Relaxed structures from a DFT study of these cases:
- Al vacancy in Al3V (I4/mmm)
- interstitial V in Al3V (I4/mmm)
- interstitial Al in Al3V (I4/mmm)
- V on Al's site in Al3V (I4/mmm)
- V vacancy in Al3V (I4/mmm)
- Al on V's site in Al3V (I4/mmm)

They can include metastable forms and reference structures, such as a clean host or a free molecule. Learned potentials proposed many of the starting structures, and made any amorphous part.

A periodic cell (Al191V64), relaxed in r2SCAN:
255
Lattice="0 0 -16.4825 0 -14.9803 8.2412 -14.9803 0 8.2412" pbc="T T T"
V 0 -0.054 -16.414
Al 0 -1.877 -14.416
Al -1.865 -0.003 -14.418
Al 0 -3.748 -12.362
V -1.876 -1.879 -12.354
Al -3.744 0.001 -12.365
Al 0 -0.002 -12.36
Al 0 -9.39 -10.305
Al -1.868 -7.498 -10.302
Al -3.743 -5.622 -10.302
Al 0 -5.622 -10.302
Al -5.618 -3.746 -10.302
Al -1.872 -3.747 -10.301
Al -7.494 -1.87 -10.301
Al -3.746 -1.873 -10.302
Al 0 -1.874 -10.3
Al -5.619 0 -10.302
Al -1.874 -0.001 -10.302
Al -1.794 -13.108 -8.258
Al -1.87 -9.369 -8.251
V 0 -0.002 -8.252
V -3.735 -11.246 -8.233
V 0 -11.182 -8.173
V -3.741 -7.492 -8.241
V 0 -7.488 -8.24
Al -5.616 -5.62 -8.244
Al -1.872 -5.619 -8.241
V -7.494 -3.744 -8.242
V -3.746 -3.746 -8.241
V 0 -3.748 -8.243
Al -9.375 -1.866 -8.247
Al -5.621 -1.873 -8.242
Al -1.872 -1.872 -8.238
V -7.495 0 -8.242
V -3.752 -0.004 -8.249
Al -3.729 -13.108 -6.188
Al 0 -13.108 -6.17
Al -5.611 -11.24 -6.181
Al -1.865 -11.232 -6.177
Al -7.486 -9.365 -6.183
Al -3.742 -9.364 -6.18
Al 0 -9.359 -6.175
Al -9.363 -7.493 -6.18
Al -5.615 -7.491 -6.182
Al -1.873 -7.49 -6.18
Al -11.237 -5.622 -6.179
Al -7.49 -5.618 -6.181
Al -3.743 -5.614 -6.179
Al 0 -5.616 -6.18
Al -13.107 -3.746 -6.18
Al -9.365 -3.744 -6.182
Al -5.617 -3.742 -6.18
Al -1.868 -3.739 -6.181
Al -11.239 -1.871 -6.18
Al -7.494 -1.871 -6.183
Al -3.743 -1.869 -6.182
Al 0 -1.857 -6.173
Al -13.115 -0.003 -6.177
Al -5.618 0 -6.181
V -5.62 -13.108 -4.119
V -1.875 -13.108 -4.109
Al -11.242 -11.238 -4.111
Al -7.492 -11.236 -4.121
Al -3.744 -11.236 -4.124
Al 0 -11.233 -4.119
V -9.365 -9.367 -4.121
V -5.619 -9.362 -4.121
V -1.876 -9.356 -4.113
Al -11.242 -7.503 -4.115
Al -7.492 -7.491 -4.118
Al -3.746 -7.487 -4.12
Al 0 -7.487 -4.121
V -13.108 -5.622 -4.12
V -9.364 -5.621 -4.12
V -5.616 -5.614 -4.12
V -1.872 -5.613 -4.12
Al -11.235 -3.748 -4.12
Al -7.488 -3.744 -4.118
Al -3.738 -3.733 -4.115
Al 0 -3.734 -4.119
V -13.104 -1.879 -4.113
V -9.362 -1.874 -4.121
V -5.616 -1.869 -4.121
V -1.862 -1.862 -4.129
Al -11.236 0.001 -4.124
Al -7.489 0.001 -4.121
Al -9.371 -14.975 -2.059
Al -11.262 -13.108 -2.057
Al -7.494 -13.108 -2.06
Al -3.747 -13.108 -2.062
Al 0 -13.108 -2.06
Al -13.248 -11.375 -2.06
Al -9.371 -11.24 -2.059
Al -5.619 -11.235 -2.061
Al -1.874 -11.234 -2.06
Al -11.288 -9.415 -2.06
Al -7.494 -9.365 -2.06
Al -3.746 -9.362 -2.06
Al 0 -9.361 -2.059
Al -13.113 -7.498 -2.061
Al -9.38 -7.508 -2.06
Al -5.618 -7.49 -2.06
Al -1.872 -7.489 -2.06
Al -11.237 -5.622 -2.06
Al -7.49 -5.618 -2.06
Al -3.743 -5.613 -2.06
Al 0 -5.614 -2.06
Al -13.108 -3.747 -2.06
Al -9.362 -3.746 -2.06
Al -5.6 -3.728 -2.06
Al -1.868 -3.737 -2.061
Al -11.235 -1.873 -2.06
Al -7.486 -1.87 -2.06
Al -3.693 -1.82 -2.06
Al 0 -1.845 -2.064
Al -13.107 -0.001 -2.06
Al -9.361 0 -2.061
V -11.246 -14.97 0.008
Al -13.186 -13.108 -0.017
Al -9.374 -13.108 -0.002
Al -5.62 -13.108 0
Al -1.875 -13.108 -0.002
V -11.246 -11.246 0.008
V -7.495 -11.235 0
V -3.752 -11.232 -0.008
V 0 -11.233 -0.011
Al -13.11 -9.369 -0.009
Al -9.375 -9.369 -0.006
Al -5.621 -9.362 -0.001
Al -1.872 -9.364 0.003
V -11.239 -7.492 0
V -7.494 -7.492 0
V -3.746 -7.489 0
V 0 -7.488 -0.002
Al -13.109 -5.619 0
Al -9.364 -5.62 -0.002
Al -5.616 -5.615 -0.002
Al -1.872 -5.616 0
V -11.234 -3.746 0
V -7.487 -3.744 0
V -3.741 -3.743 0
V 0 -3.747 0.001
Al -13.109 -1.872 0.003
Al -9.359 -1.873 -0.001
Al -5.605 -1.866 -0.006
Al -1.87 -1.866 -0.009
V -11.229 -0.004 -0.008
V -7.486 0 0
Al 0 -13.108 2.05
Al -9.369 -14.976 2.06
Al -1.876 -14.973 2.056
Al -11.251 -13.108 2.053
Al -7.492 -13.108 2.059
Al -3.749 -13.108 2.055
Al -13.115 -11.232 2.064
Al -9.369 -11.24 2.06
Al -5.618 -11.235 2.06
Al -1.876 -11.243 2.056
Al -11.239 -9.364 2.061
Al -7.494 -9.365 2.059
Al -3.743 -9.366 2.06
Al 0 -9.378 2.068
Al -13.107 -7.49 2.061
Al -9.365 -7.491 2.059
Al -5.617 -7.493 2.061
Al -1.868 -7.497 2.061
Al -11.237 -5.614 2.062
Al -7.49 -5.618 2.06
Al -3.743 -5.622 2.062
Al 0 -5.62 2.061
Al -13.112 -3.739 2.061
Al -9.363 -3.742 2.061
Al -5.615 -3.744 2.059
Al -1.873 -3.746 2.061
Al -11.237 -1.869 2.06
Al -7.486 -1.871 2.059
Al -3.742 -1.871 2.061
Al -9.362 0 2.06
Al -3.739 -14.978 4.13
Al 0 -14.902 4.137
V -13.106 -13.108 4.132
V -9.36 -13.108 4.122
V -5.62 -13.108 4.12
V -1.926 -13.108 4.053
Al 0 -11.314 4.137
Al -11.236 -11.236 4.117
Al -7.489 -11.236 4.12
Al -3.739 -11.238 4.13
V -13.104 -9.356 4.128
V -9.362 -9.362 4.121
V -5.616 -9.367 4.12
V -1.862 -9.373 4.113
Al -11.235 -7.487 4.121
Al -7.488 -7.491 4.123
Al -3.738 -7.503 4.127
Al 0 -7.501 4.123
V -13.108 -5.613 4.121
V -9.364 -5.614 4.121
V -5.616 -5.621 4.121
V -1.872 -5.622 4.121
Al -11.242 -3.733 4.127
Al -7.492 -3.744 4.123
Al -3.746 -3.748 4.121
V -13.118 -1.862 4.113
V -9.365 -1.869 4.12
V -5.619 -1.874 4.121
Al -7.492 0.001 4.12
Al -5.61 -14.975 6.182
Al -1.732 -14.84 6.181
Al -11.234 -13.108 6.179
Al -7.486 -13.108 6.181
Al -3.718 -13.108 6.184
Al -1.732 -11.375 6.181
Al -13.107 -11.234 6.181
Al -9.361 -11.235 6.181
Al -5.61 -11.24 6.182
Al -11.235 -9.362 6.181
Al -7.486 -9.365 6.181
Al -3.693 -9.415 6.181
Al -13.108 -7.489 6.181
Al -9.362 -7.49 6.181
Al -5.6 -7.508 6.181
Al -11.237 -5.613 6.181
Al -7.49 -5.618 6.181
Al -13.113 -3.737 6.18
Al -9.38 -3.728 6.181
Al -11.288 -1.82 6.181
V -3.735 -14.97 8.249
Al -13.105 -13.108 8.239
Al -9.36 -13.108 8.242
Al -5.607 -13.108 8.239
V -11.229 -11.232 8.233
V -7.486 -11.235 8.241
Al -13.109 -9.364 8.244
Al -9.359 -9.362 8.241
Al -5.605 -9.369 8.235
V -11.234 -7.489 8.241
V -7.487 -7.492 8.241
Al -13.109 -5.616 8.241
Al -9.364 -5.615 8.239
V -11.239 -3.743 8.241
Al -13.11 -1.866 8.232
Al -13.105 -14.973 10.298
Al -5.611 -14.976 10.301
Al -11.231 -13.108 10.296
Al -7.488 -13.108 10.3
Al -13.105 -11.243 10.298
Al -9.362 -11.235 10.301
Al -11.237 -9.366 10.301
Al -13.112 -7.497 10.302
V -13.054 -13.108 12.294
Al -11.242 -14.978 12.371
V -9.361 -13.108 12.361
V -13.118 -9.373 12.354
Al -13.248 -14.84 14.422

A periodic cell (Al192V63), relaxed in r2SCAN:
255
Lattice="0 0 -16.4825 0 -14.9803 8.2412 -14.9803 0 8.2412" pbc="T T T"
Al 0 -1.894 -14.398
Al -1.894 0 -14.398
Al 0 -3.75 -12.364
V -1.87 -1.87 -12.366
Al -3.75 0 -12.364
Al 0 0 -12.4
Al 0 -9.368 -10.306
Al -1.873 -7.493 -10.302
Al -3.745 -5.618 -10.302
Al 0 -5.62 -10.301
Al -5.618 -3.745 -10.302
Al -1.871 -3.748 -10.3
Al -7.493 -1.873 -10.302
Al -3.748 -1.871 -10.3
Al 0 -1.87 -10.301
Al -9.368 0 -10.306
Al -5.62 0 -10.301
Al -1.87 0 -10.301
V 0 -11.252 -8.241
Al -1.874 -9.366 -8.241
V -3.745 -7.491 -8.241
V 0 -7.5 -8.241
Al -5.617 -5.617 -8.241
Al -1.873 -5.621 -8.241
V -7.491 -3.745 -8.241
V -3.744 -3.744 -8.241
V 0 -3.746 -8.241
Al -9.366 -1.874 -8.241
Al -5.621 -1.873 -8.241
Al -1.873 -1.873 -8.241
V -11.252 0 -8.241
V -7.5 0 -8.241
V -3.746 0 -8.241
V 0 0 -8.241
Al -3.745 -13.101 -6.189
Al 0 -13.086 -6.157
Al -5.619 -11.234 -6.18
Al -1.879 -11.235 -6.189
Al -7.49 -9.362 -6.181
Al -3.746 -9.361 -6.18
Al 0 -9.368 -6.177
Al -9.362 -7.49 -6.181
Al -5.618 -7.49 -6.181
Al -1.873 -7.493 -6.181
Al -11.234 -5.619 -6.18
Al -7.49 -5.618 -6.181
Al -3.745 -5.618 -6.181
Al 0 -5.62 -6.181
Al -13.101 -3.745 -6.189
Al -9.361 -3.746 -6.18
Al -5.618 -3.745 -6.181
Al -1.871 -3.748 -6.182
Al -11.235 -1.879 -6.189
Al -7.493 -1.873 -6.181
Al -3.748 -1.871 -6.182
Al 0 -1.87 -6.182
Al -13.086 0 -6.157
Al -9.368 0 -6.177
Al -5.62 0 -6.181
Al -1.87 0 -6.182
V -5.62 -13.107 -4.118
V -1.87 -13.111 -4.125
Al -7.49 -11.234 -4.121
Al -3.743 -11.237 -4.122
Al 0 -11.23 -4.123
V -9.363 -9.363 -4.121
V -5.617 -9.363 -4.12
V -1.874 -9.36 -4.118
Al -11.234 -7.49 -4.121
Al -7.49 -7.49 -4.121
Al -3.746 -7.49 -4.121
Al 0 -7.49 -4.121
V -13.107 -5.62 -4.118
V -9.363 -5.617 -4.12
V -5.617 -5.617 -4.121
V -1.874 -5.62 -4.123
Al 0 -3.75 -4.118
Al -11.237 -3.743 -4.122
Al -7.49 -3.746 -4.121
Al -3.743 -3.743 -4.119
V -13.111 -1.87 -4.125
V -9.36 -1.874 -4.118
V -5.62 -1.874 -4.123
V -1.87 -1.87 -4.117
Al -11.23 0 -4.123
Al -7.49 0 -4.121
Al -3.75 0 -4.118
Al 0 0 -4.082
Al -11.235 -13.101 -2.052
Al -7.493 -13.108 -2.061
Al -3.748 -13.109 -2.059
Al 0 -13.11 -2.06
Al -13.101 -11.235 -2.052
Al -9.361 -11.234 -2.061
Al -5.618 -11.236 -2.06
Al -1.871 -11.233 -2.059
Al -11.234 -9.361 -2.061
Al -7.49 -9.362 -2.06
Al -3.745 -9.362 -2.06
Al 0 -9.36 -2.06
Al -13.108 -7.493 -2.061
Al -9.362 -7.49 -2.06
Al -5.618 -7.49 -2.06
Al -1.873 -7.487 -2.061
Al -11.236 -5.618 -2.06
Al -7.49 -5.618 -2.06
Al -3.746 -5.619 -2.061
Al 0 -5.612 -2.064
Al -13.109 -3.748 -2.059
Al -9.362 -3.745 -2.06
Al -5.619 -3.746 -2.061
Al -1.879 -3.745 -2.052
Al -11.233 -1.871 -2.059
Al -7.487 -1.873 -2.061
Al -3.745 -1.879 -2.052
Al 0 -1.894 -2.084
Al -13.11 0 -2.06
Al -9.36 0 -2.06
Al -5.612 0 -2.064
Al -1.894 0 -2.084
Al -13.161 -13.161 0
Al -9.366 -13.106 0
Al -5.621 -13.108 0
Al -1.873 -13.107 0
V -11.237 -11.237 0
V -7.491 -11.236 0
V -3.744 -11.236 0
V 0 -11.235 0
Al -13.106 -9.366 0
Al -9.364 -9.364 0
Al -5.617 -9.363 0
Al -1.873 -9.359 0
V -11.236 -7.491 0
V -7.49 -7.49 0
V -3.745 -7.489 0
V 0 -7.48 0
Al -13.108 -5.621 0
Al -9.363 -5.617 0
Al -5.616 -5.616 0
Al -1.874 -5.614 0
V -11.236 -3.744 0
V -7.489 -3.745 0
V -3.743 -3.743 0
V 0 -3.728 0
Al -13.107 -1.873 0
Al -9.359 -1.873 0
Al -5.614 -1.874 0
Al -1.82 -1.82 0
V -11.235 0 0
V -7.48 0 0
V -3.728 0 0
Al -11.235 -13.101 2.052
Al -7.493 -13.108 2.061
Al -3.748 -13.109 2.059
Al 0 -13.11 2.06
Al -13.101 -11.235 2.052
Al -9.361 -11.234 2.061
Al -5.618 -11.236 2.06
Al -1.871 -11.233 2.059
Al -11.234 -9.361 2.061
Al -7.49 -9.362 2.06
Al -3.745 -9.362 2.06
Al 0 -9.36 2.06
Al -13.108 -7.493 2.061
Al -9.362 -7.49 2.06
Al -5.618 -7.49 2.06
Al -1.873 -7.487 2.061
Al -11.236 -5.618 2.06
Al -7.49 -5.618 2.06
Al -3.746 -5.619 2.061
Al 0 -5.612 2.064
Al -13.109 -3.748 2.059
Al -9.362 -3.745 2.06
Al -5.619 -3.746 2.061
Al -1.879 -3.745 2.052
Al -11.233 -1.871 2.059
Al -7.487 -1.873 2.061
Al -3.745 -1.879 2.052
Al -13.11 0 2.06
Al -9.36 0 2.06
Al -5.612 0 2.064
V -13.111 -13.111 4.117
V -9.36 -13.107 4.123
V -5.62 -13.107 4.118
V -1.87 -13.111 4.125
Al -11.237 -11.237 4.119
Al -7.49 -11.234 4.121
Al -3.743 -11.237 4.122
Al 0 -11.23 4.123
V -13.107 -9.36 4.123
V -9.363 -9.363 4.121
V -5.617 -9.363 4.12
V -1.874 -9.36 4.118
Al -11.234 -7.49 4.121
Al -7.49 -7.49 4.121
Al -3.746 -7.49 4.121
Al 0 -7.49 4.121
V -13.107 -5.62 4.118
V -9.363 -5.617 4.12
V -5.617 -5.617 4.121
V -1.874 -5.62 4.123
Al -11.237 -3.743 4.122
Al -7.49 -3.746 4.121
Al -3.743 -3.743 4.119
V -13.111 -1.87 4.125
V -9.36 -1.874 4.118
V -5.62 -1.874 4.123
Al -11.23 0 4.123
Al -7.49 0 4.121
Al -11.233 -13.109 6.182
Al -7.487 -13.108 6.181
Al -3.745 -13.101 6.189
Al 0 -13.086 6.157
Al -13.109 -11.233 6.182
Al -9.362 -11.236 6.181
Al -5.619 -11.234 6.18
Al -1.879 -11.235 6.189
Al -11.236 -9.362 6.181
Al -7.49 -9.362 6.181
Al -3.746 -9.361 6.18
Al -13.108 -7.487 6.181
Al -9.362 -7.49 6.181
Al -5.618 -7.49 6.181
Al -11.234 -5.619 6.18
Al -7.49 -5.618 6.181
Al -13.101 -3.745 6.189
Al -9.361 -3.746 6.18
Al -11.235 -1.879 6.189
Al -13.086 0 6.157
Al -1.82 -13.161 8.241
Al -13.107 -13.107 8.241
Al -9.359 -13.108 8.241
Al -5.614 -13.106 8.241
V -11.236 -11.236 8.241
V -7.489 -11.236 8.241
V -3.743 -11.237 8.241
Al -13.108 -9.359 8.241
Al -9.363 -9.363 8.241
Al -5.616 -9.364 8.241
V -11.236 -7.489 8.241
V -7.49 -7.49 8.241
Al -13.106 -5.614 8.241
Al -9.364 -5.616 8.241
V -11.237 -3.743 8.241
Al -13.161 -1.82 8.241
Al -11.233 -13.109 10.3
Al -7.487 -13.108 10.302
Al -13.109 -11.233 10.3
Al -9.362 -11.236 10.302
Al -11.236 -9.362 10.302
Al -13.108 -7.487 10.302
V -13.111 -13.111 12.366
V -9.36 -13.107 12.359
Al -11.237 -11.237 12.363
V -13.107 -9.36 12.359

A periodic cell (Al193V63), relaxed in r2SCAN:
256
Lattice="0 0 -16.4825 0 -14.9803 8.2412 -14.9803 0 8.2412" pbc="T T T"
Al 0 -1.924 -14.413
Al -1.924 0 -14.413
Al 0 -3.758 -12.357
V -1.867 -1.867 -12.386
Al -3.758 0 -12.357
Al 0 0 -12.377
Al 0 -9.36 -10.304
Al -1.875 -7.49 -10.303
Al -3.746 -5.618 -10.301
Al 0 -5.621 -10.301
Al -5.618 -3.746 -10.301
Al -1.872 -3.747 -10.302
Al -7.49 -1.875 -10.303
Al -3.747 -1.872 -10.302
Al 0 -1.87 -10.305
Al -9.36 0 -10.304
Al -5.621 0 -10.301
Al -1.87 0 -10.305
V 0 -11.232 -8.241
Al -1.881 -9.352 -8.241
V -3.747 -7.487 -8.241
V 0 -7.495 -8.241
Al -5.616 -5.616 -8.241
Al -1.873 -5.618 -8.241
V -7.487 -3.747 -8.241
V -3.74 -3.74 -8.241
V 0 -3.742 -8.241
Al -9.352 -1.881 -8.241
Al -5.618 -1.873 -8.241
Al -1.871 -1.871 -8.241
V -11.232 0 -8.241
V -7.495 0 -8.241
V -3.742 0 -8.241
V 0 0 -8.241
Al -3.763 -13.092 -6.181
Al 0 -13.057 -6.172
Al -5.626 -11.226 -6.18
Al -1.888 -11.217 -6.181
Al -7.493 -9.36 -6.18
Al -3.754 -9.354 -6.18
Al 0 -9.36 -6.178
Al -9.36 -7.493 -6.18
Al -5.62 -7.487 -6.18
Al -1.875 -7.49 -6.179
Al -11.226 -5.626 -6.18
Al -7.487 -5.62 -6.18
Al -3.746 -5.618 -6.181
Al 0 -5.621 -6.181
Al -13.092 -3.763 -6.181
Al -9.354 -3.754 -6.18
Al -5.618 -3.746 -6.181
Al -1.872 -3.747 -6.181
Al -11.217 -1.888 -6.181
Al -7.49 -1.875 -6.179
Al -3.747 -1.872 -6.181
Al 0 -1.87 -6.178
Al -13.057 0 -6.172
Al -9.36 0 -6.178
Al -5.621 0 -6.181
Al -1.87 0 -6.178
V -5.621 -13.105 -4.119
V -1.867 -13.113 -4.144
Al -7.49 -11.232 -4.121
Al -3.747 -11.233 -4.119
Al 0 -11.222 -4.116
V -9.362 -9.362 -4.123
V -5.618 -9.362 -4.119
V -1.875 -9.359 -4.119
Al -11.232 -7.49 -4.121
Al -7.49 -7.49 -4.121
Al -3.749 -7.49 -4.121
Al 0 -7.49 -4.121
V -13.105 -5.621 -4.119
V -9.362 -5.618 -4.119
V -5.618 -5.618 -4.123
V -1.875 -5.621 -4.123
Al 0 -3.758 -4.125
Al -11.233 -3.747 -4.119
Al -7.49 -3.749 -4.121
Al -3.747 -3.747 -4.123
V -13.113 -1.867 -4.144
V -9.359 -1.875 -4.119
V -5.621 -1.875 -4.123
V -1.867 -1.867 -4.097
Al -11.222 0 -4.116
Al -7.49 0 -4.121
Al -3.758 0 -4.125
Al 0 0 -4.106
Al -11.217 -13.092 -2.06
Al -7.49 -13.105 -2.062
Al -3.747 -13.108 -2.06
Al 0 -13.11 -2.064
Al -13.092 -11.217 -2.06
Al -9.354 -11.226 -2.062
Al -5.618 -11.234 -2.06
Al -1.872 -11.233 -2.06
Al -11.226 -9.354 -2.062
Al -7.487 -9.36 -2.061
Al -3.746 -9.362 -2.06
Al 0 -9.36 -2.06
Al -13.105 -7.49 -2.062
Al -9.36 -7.487 -2.061
Al -5.62 -7.493 -2.061
Al -1.875 -7.49 -2.062
Al -11.234 -5.618 -2.06
Al -7.493 -5.62 -2.061
Al -3.754 -5.626 -2.062
Al 0 -5.62 -2.063
Al -5.626 -3.754 -2.062
Al -1.888 -3.763 -2.06
Al -13.108 -3.747 -2.06
Al -9.362 -3.746 -2.06
Al -11.233 -1.872 -2.06
Al -7.49 -1.875 -2.062
Al -3.763 -1.888 -2.06
Al 0 -1.924 -2.069
Al -13.11 0 -2.064
Al -9.36 0 -2.06
Al -5.62 0 -2.063
Al -1.924 0 -2.069
Al -13.055 -13.055 0
Al -9.352 -13.1 0
Al -5.618 -13.108 0
Al -1.871 -13.109 0
V -11.213 -11.213 0
V -7.487 -11.233 0
V -3.74 -11.24 0
V 0 -11.239 0
Al -13.1 -9.352 0
Al -9.354 -9.354 0
Al -5.616 -9.364 0
Al -1.873 -9.362 0
V -11.233 -7.487 0
V -7.49 -7.49 0
V -3.747 -7.493 0
V 0 -7.485 0
Al -13.108 -5.618 0
Al -9.364 -5.616 0
Al -5.627 -5.627 0
Al -1.881 -5.629 0
V -3.767 -3.767 0
V -11.24 -3.74 0
V -7.493 -3.747 0
V 0 -3.749 0
Al -13.109 -1.871 0
Al -9.362 -1.873 0
Al -5.629 -1.881 0
Al -1.926 -1.926 0
V -11.239 0 0
V -7.485 0 0
V -3.749 0 0
Al 0 0 0
Al -11.217 -13.092 2.06
Al -7.49 -13.105 2.062
Al -3.747 -13.108 2.06
Al 0 -13.11 2.064
Al -13.092 -11.217 2.06
Al -9.354 -11.226 2.062
Al -5.618 -11.234 2.06
Al -1.872 -11.233 2.06
Al -11.226 -9.354 2.062
Al -7.487 -9.36 2.061
Al -3.746 -9.362 2.06
Al 0 -9.36 2.06
Al -13.105 -7.49 2.062
Al -9.36 -7.487 2.061
Al -5.62 -7.493 2.061
Al -1.875 -7.49 2.062
Al -11.234 -5.618 2.06
Al -7.493 -5.62 2.061
Al -3.754 -5.626 2.062
Al 0 -5.62 2.063
Al -5.626 -3.754 2.062
Al -1.888 -3.763 2.06
Al -13.108 -3.747 2.06
Al -9.362 -3.746 2.06
Al -11.233 -1.872 2.06
Al -7.49 -1.875 2.062
Al -3.763 -1.888 2.06
Al -13.11 0 2.064
Al -9.36 0 2.06
Al -5.62 0 2.063
V -13.113 -13.113 4.097
V -9.359 -13.105 4.123
V -5.621 -13.105 4.119
V -1.867 -13.113 4.144
Al -11.233 -11.233 4.123
Al -7.49 -11.232 4.121
Al -3.747 -11.233 4.119
Al 0 -11.222 4.116
V -13.105 -9.359 4.123
V -9.362 -9.362 4.123
V -5.618 -9.362 4.119
V -1.875 -9.359 4.119
Al -11.232 -7.49 4.121
Al -7.49 -7.49 4.121
Al -3.749 -7.49 4.121
Al 0 -7.49 4.121
V -13.105 -5.621 4.119
V -9.362 -5.618 4.119
V -5.618 -5.618 4.123
V -1.875 -5.621 4.123
Al -11.233 -3.747 4.119
Al -7.49 -3.749 4.121
Al -3.747 -3.747 4.123
V -13.113 -1.867 4.144
V -9.359 -1.875 4.119
V -5.621 -1.875 4.123
Al -11.222 0 4.116
Al -7.49 0 4.121
Al -11.233 -13.108 6.181
Al -7.49 -13.105 6.179
Al -3.763 -13.092 6.181
Al 0 -13.057 6.172
Al -13.108 -11.233 6.181
Al -9.362 -11.234 6.181
Al -5.626 -11.226 6.18
Al -1.888 -11.217 6.181
Al -11.234 -9.362 6.181
Al -7.493 -9.36 6.18
Al -3.754 -9.354 6.18
Al -13.105 -7.49 6.179
Al -9.36 -7.493 6.18
Al -5.62 -7.487 6.18
Al -11.226 -5.626 6.18
Al -7.487 -5.62 6.18
Al -13.092 -3.763 6.181
Al -9.354 -3.754 6.18
Al -11.217 -1.888 6.181
Al -13.057 0 6.172
Al -13.109 -13.109 8.241
Al -9.362 -13.108 8.241
Al -5.629 -13.1 8.241
Al -1.926 -13.055 8.241
V -11.24 -11.24 8.241
V -7.493 -11.233 8.241
V -3.767 -11.213 8.241
Al -13.108 -9.362 8.241
Al -9.364 -9.364 8.241
Al -5.627 -9.354 8.241
V -11.233 -7.493 8.241
V -7.49 -7.49 8.241
Al -13.1 -5.629 8.241
Al -9.354 -5.627 8.241
V -11.213 -3.767 8.241
Al -13.055 -1.926 8.241
Al -11.233 -13.108 10.302
Al -7.49 -13.105 10.303
Al -13.108 -11.233 10.302
Al -9.362 -11.234 10.301
Al -11.234 -9.362 10.301
Al -13.105 -7.49 10.303
V -13.113 -13.113 12.386
V -9.359 -13.105 12.36
Al -11.233 -11.233 12.36
V -13.105 -9.359 12.36
